Relaxed crystal structures

YIrB (P63mc), relaxed in r2SCAN:
{"group": "P6_3mc", "cell": {"a": 3.52, "c": 9.262}, "sites": [["Y", "2b", "1/3", "2/3", 0], ["Ir", "2a", 0, 0, 0.2458], ["B", "2b", "1/3", "2/3", 0.3]]}

YIrB (I41md), relaxed in r2SCAN:
{"group": "I4_1md", "cell": {"a": 4.036, "c": 12.036}, "sites": [["Y", "4a", 0, 0, 0], ["Ir", "4a", 0, 0, 0.5786], ["B", "4a", 0, 0, 0.4081]]}

YIrB (P21/c), relaxed in r2SCAN:
{"group": "P2_1/c", "cell": {"a": 5.688, "b": 5.605, "c": 7.07, "beta": 112.66}, "sites": [["Y", "4e", 0.3116, 0.5987, 0.1498], ["Ir", "4e", 0.1298, 0.4153, 0.6997], ["B", "4e", 0.166, 0.3119, 0.4301]]}

YIrB (Pbca), relaxed in r2SCAN:
{"group": "Pbca", "cell": {"a": 10.347, "b": 5.699, "c": 6.991}, "sites": [["Y", "8c", 0.1586, 0.5962, 0.0528], ["Ir", "8c", 0.0657, 0.4184, 0.6583], ["B", "8c", 0.0801, 0.3094, 0.3764]]}

YIrB (P21/c), relaxed in r2SCAN:
{"group": "P2_1/c", "cell": {"a": 6.42, "b": 6.295, "c": 6.796, "beta": 133.01}, "sites": [["Y", "4e", 0.3146, 0.6332, 0.1879], ["Ir", "4e", 0.1701, 0.3775, 0.7364], ["B", "4e", 0.1112, 0.3657, 0.3882]]}

YIrB (P212121), relaxed in r2SCAN:
{"group": "P2_12_12_1", "cell": {"a": 5.18, "b": 6.196, "c": 5.997}, "sites": [["Y", "4a", 0.1185, 0.1077, 0.1102], ["Ir", "4a", 0.4015, 0.3743, 0.4373], ["B", "4a", 0.8745, 0.8701, 0.7854]]}

YPtB (P213), relaxed in r2SCAN:
{"group": "P2_13", "cell": {"a": 5.839}, "sites": [["Y", "4a", 0.0939, 0.0939, 0.0939], ["Pt", "4a", 0.4222, 0.4222, 0.4222], ["B", "4a", 0.8228, 0.8228, 0.8228]]}

YPtB (Pbca), relaxed in r2SCAN:
{"group": "Pbca", "cell": {"a": 10.388, "b": 5.956, "c": 6.899}, "sites": [["Y", "8c", 0.1547, 0.5824, 0.0504], ["Pt", "8c", 0.0759, 0.4199, 0.6464], ["B", "8c", 0.0718, 0.3126, 0.3599]]}

YIrB (P21/c), relaxed in r2SCAN:
{"group": "P2_1/c", "cell": {"a": 5.948, "b": 6.279, "c": 16.313, "beta": 101.74}, "sites": [["Y", "4e", 0.0603, 0.0887, 0.1207], ["Y", "4e", 0.2475, 0.0723, 0.4557], ["Y", "4e", 0.3771, 0.1485, 0.7847], ["Ir", "4e", 0.2045, 0.6473, 0.7846], ["Ir", "4e", 0.222, 0.6111, 0.1193], ["Ir", "4e", 0.4414, 0.6128, 0.4307], ["B", "4e", 0.01, 0.6075, 0.2143], ["B", "4e", 0.351, 0.6653, 0.5468], ["B", "4e", 0.4586, 0.1318, 0.6305]]}
